Relaxed structures: Fm-3m PbS(100) on Fm-3m SrTe(100)

5 cells of PbS(100) on 4 of SrTe(100), with [031] along [011]; the film is strained by +0.5% and +0.5% in the plane and +0.1% along its normal. The learned potential PET-MAD placed the film on the substrate, for up to three pairs of terminations. DFT then relaxed up to 6 Å on each side of the interface, with the rest of the substrate held and the rest of the film rigid, and the same atoms of each slab alone.

The strained slab of Fm-3m PbS(100) alone (40 Pb and 40 S atoms), relaxed in r2SCAN+rVV10:
80
Lattice="9.446 0 0 0 9.446 0 0 0 34.56" pbc="T T F"
Pb 4.355 0.475 6.9
S 1.567 1.498 6.942
Pb 8.136 2.364 6.9
S 5.345 3.387 6.944
Pb 2.467 4.252 6.904
S 9.121 5.278 6.943
Pb 6.242 6.144 6.901
S 3.452 7.168 6.939
Pb 0.574 8.032 6.902
S 7.231 9.056 6.939
S 4.387 0.532 9.669
Pb 1.545 1.469 9.71
S 8.162 2.418 9.67
Pb 5.325 3.36 9.711
S 2.497 4.308 9.671
Pb 9.102 5.246 9.71
S 6.274 6.199 9.671
Pb 3.435 7.137 9.709
S 0.607 8.087 9.67
Pb 7.213 9.024 9.707
Pb 4.372 0.523 12.821
S 1.538 1.468 12.821
Pb 8.15 2.412 12.821
S 5.317 3.357 12.821
Pb 2.483 4.301 12.821
S 9.095 5.246 12.821
Pb 6.261 6.191 12.821
S 3.427 7.135 12.821
Pb 0.594 8.08 12.821
S 7.206 9.024 12.821
S 4.372 0.523 15.795
Pb 1.538 1.468 15.795
S 8.15 2.412 15.795
Pb 5.317 3.357 15.795
S 2.483 4.301 15.795
Pb 9.095 5.246 15.795
S 6.261 6.191 15.795
Pb 3.427 7.135 15.795
S 0.594 8.08 15.795
Pb 7.206 9.024 15.795
Pb 4.372 0.523 18.769
S 1.538 1.468 18.769
Pb 8.15 2.412 18.769
S 5.317 3.357 18.769
Pb 2.483 4.301 18.769
S 9.095 5.246 18.769
Pb 6.261 6.191 18.769
S 3.427 7.135 18.769
Pb 0.594 8.08 18.769
S 7.206 9.024 18.769
S 4.372 0.523 21.744
Pb 1.538 1.468 21.744
S 8.15 2.412 21.744
Pb 5.317 3.357 21.744
S 2.483 4.301 21.744
Pb 9.095 5.246 21.744
S 6.261 6.191 21.744
Pb 3.427 7.135 21.744
S 0.594 8.08 21.744
Pb 7.206 9.024 21.744
Pb 4.377 0.519 24.854
S 1.546 1.464 24.893
Pb 8.155 2.408 24.854
S 5.325 3.353 24.893
Pb 2.487 4.298 24.854
S 9.103 5.242 24.893
Pb 6.266 6.187 24.854
S 3.435 7.132 24.893
Pb 0.598 8.076 24.854
S 7.214 9.021 24.893
S 4.383 0.52 27.622
S 8.162 2.409 27.622
S 2.494 4.298 27.622
S 6.272 6.188 27.622
S 0.605 8.077 27.622
Pb 1.539 1.458 27.66
Pb 5.318 3.347 27.66
Pb 9.096 5.236 27.66
Pb 3.429 7.126 27.66
Pb 7.207 9.015 27.66
